Relaxed surfaces of BiSb (C2/m)

Miller indices refer to the conventional cell with roughly a = 12.4 Å, b = 4.4 Å, c = 4.8 Å, beta = 91.0°. A slab's termination, or an adsorbate's site, needn't be the most stable one. Unless it was free, the lattice is the bulk crystal's, which may come from another functional.

A (100) slab (6 Bi and 6 Sb atoms), relaxed in r2SCAN+D4:
12
Lattice="4.4025 0 0 0 4.9264 0 0 0 30.0253" pbc="T T F"
Sb 2.201 2.088 7.295
Bi 0 4.094 7.29
Sb 2.201 1.676 10.089
Bi 0 4.598 10.286
Bi 2.201 3.788 13.504
Sb 0 1.785 13.612
Sb 0 1.372 16.413
Bi 2.201 4.295 16.521
Bi 0 3.485 19.739
Sb 2.201 1.481 19.936
Sb 2.201 1.069 22.731
Bi 0 3.989 22.735

A (401) slab (12 Bi and 12 Sb atoms), relaxed in r2SCAN+D4:
24
Lattice="4.4025 0 0 2.2012 11.9298 0 0 0 29.585" pbc="T T F"
Sb 2.201 11.653 7.359
Bi 2.201 1.467 8.337
Bi 4.404 8.223 9.454
Sb 4.404 4.068 9.714
Sb 2.202 10.16 9.789
Bi 2.202 5.632 10.984
Bi 2.203 0.444 11.286
Sb 4.404 2.335 11.952
Sb 4.402 7.969 12.523
Bi 2.201 9.786 13.438
Bi 2.2 4.239 13.793
Sb 2.202 0.109 14.821
Sb 4.402 6.007 14.764
Bi 4.403 1.877 15.792
Bi 2.202 8.26 16.147
Sb 4.403 10.077 17.062
Sb 2.2 3.782 17.633
Bi 4.401 5.673 18.299
Bi 4.401 0.484 18.601
Sb 2.2 7.886 19.796
Sb 2.199 2.048 19.871
Bi 4.401 9.823 20.131
Bi 4.403 4.649 21.248
Sb 2.202 6.392 22.226
